Relaxed crystal structures

KMn2(CN2)N (P4/mmm), relaxed in r2SCAN:
{"group": "P4/mmm", "cell": {"a": 4.019, "c": 5.658}, "sites": [["K", "1a", 0, 0, 0], ["Mn", "2e", 0, 0.5, 0.5], ["C", "1c", 0.5, 0.5, 0], ["N", "1b", 0, 0, 0.5], ["N", "2h", 0.5, 0.5, 0.2188]]}

MnN2 (C222), relaxed in r2SCAN:
{"group": "C222", "cell": {"a": 4.466, "b": 4.816, "c": 7.307}, "sites": [["Mn", "4k", 0.25, 0.25, 0.3592], ["N", "2a", 0, 0, 0], ["N", "2c", 0.5, 0, 0.5], ["N", "4i", 0, 0, 0.1617]]}
